Relaxed crystal structures

TlBiP2S6 (P21), relaxed in r2SCAN:
{"group": "P2_1", "cell": {"a": 6.685, "b": 7.519, "c": 9.935, "beta": 91.58}, "sites": [["Tl", "2a", 0.1944, 0, 0.002], ["Bi", "2a", 0.2925, 0.2602, 0.4838], ["P", "2a", 0.1896, 0.715, 0.3272], ["P", "2a", 0.3005, 0.4903, 0.2006], ["S", "2a", 0.071, 0.3017, 0.7521], ["S", "2a", 0.0904, 0.3, 0.2304], ["S", "2a", 0.1546, 0.601, 0.5143], ["S", "2a", 0.331, 0.5732, 0.0143], ["S", "2a", 0.411, 0.9034, 0.328], ["S", "2a", 0.4473, 0.9111, 0.692]]}

Tl3PS4 (I-43m), relaxed in r2SCAN:
{"group": "I-43m", "cell": {"a": 7.637}, "sites": [["Tl", "6b", 0, 0.5, 0.5], ["P", "2a", 0, 0, 0], ["S", "8c", 0.1555, 0.1555, 0.1555]]}

KNiPS4 (I4/mcm), relaxed in r2SCAN:
{"group": "I4/mcm", "cell": {"a": 7.883, "c": 11.827}, "sites": [["K", "4a", 0, 0, 0.25], ["P", "4b", 0, 0.5, 0.25], ["Ni", "4d", 0, 0.5, 0], ["S", "16l", 0.1368, 0.6368, 0.1345]]}

Tl2CuPS4 (C2), relaxed in r2SCAN:
{"group": "C2", "cell": {"a": 6.867, "b": 11.005, "c": 5.852, "beta": 116.45}, "sites": [["P", "2a", 0, 0, 0], ["Cu", "2b", 0, -0.0003, 0.5], ["Tl", "2a", 0, 0.3639, 0], ["Tl", "2b", 0, 0.6353, 0.5], ["S", "4c", 0.1853, 0.1076, 0.8858], ["S", "4c", 0.1904, 0.8957, 0.3119]]}
